Relaxed structures from a DFT study of these cases:
- a (100) superlattice of rutile TiO2 and GeO2; 5 and 1 cation planes in turn, stress-free
- rutile GeO2; stress-free

They can include metastable forms, forms that only their symmetry keeps from distorting, and reference structures, such as a clean host or a free molecule. Many lattices were held, and may come from another functional. Learned potentials proposed many of the starting structures, and made any amorphous part.

A crystal, started in the rutile structure (GeTi5O12), relaxed in PBEsol with the lattice free:
{"group": "P2/m", "cell": {"a": 4.568, "b": 2.926, "c": 13.72, "beta": 90.16}, "sites": [["Ge", "1f", 0, 0.5, 0.5], ["O", "2m", 0.1887, 0, 0.4361], ["O", "2m", 0.1931, 0, 0.7667], ["O", "2m", 0.2012, 0, 0.1034], ["O", "2n", 0.2988, 0.5, 0.5969], ["O", "2n", 0.3, 0.5, 0.9351], ["O", "2n", 0.3098, 0.5, 0.2718], ["Ti", "1d", 0.5, 0, 0], ["Ti", "2m", 0.4982, 0, 0.3372], ["Ti", "2n", 0.0006, 0.5, 0.8319]]}

A crystal, started in the rutile structure (GeTi5O12), relaxed in r2SCAN+rVV10 with the lattice free:
{"group": "P2/m", "cell": {"a": 4.556, "b": 2.935, "c": 13.691, "beta": 90.18}, "sites": [["Ge", "1f", 0, 0.5, 0.5], ["O", "2m", 0.1884, 0, 0.4364], ["O", "2m", 0.1935, 0, 0.7664], ["O", "2m", 0.2017, 0, 0.1036], ["O", "2n", 0.2978, 0.5, 0.5964], ["O", "2n", 0.2994, 0.5, 0.9351], ["O", "2n", 0.3095, 0.5, 0.2721], ["Ti", "1d", 0.5, 0, 0], ["Ti", "2m", 0.4986, 0, 0.3376], ["Ti", "2n", 0.0003, 0.5, 0.8316]]}

A crystal, started in the rutile structure (GeTi5O12), relaxed in LDA with the lattice free:
{"group": "P2/m", "cell": {"a": 4.527, "b": 2.906, "c": 13.601, "beta": 90.16}, "sites": [["Ge", "1f", 0, 0.5, 0.5], ["O", "2m", 0.1886, 0, 0.436], ["O", "2m", 0.1943, 0, 0.7665], ["O", "2m", 0.2019, 0, 0.1034], ["O", "2n", 0.2988, 0.5, 0.5967], ["O", "2n", 0.2992, 0.5, 0.9351], ["O", "2n", 0.3085, 0.5, 0.2717], ["Ti", "1d", 0.5, 0, 0], ["Ti", "2m", 0.4983, 0, 0.3372], ["Ti", "2n", 0.0004, 0.5, 0.8318]]}
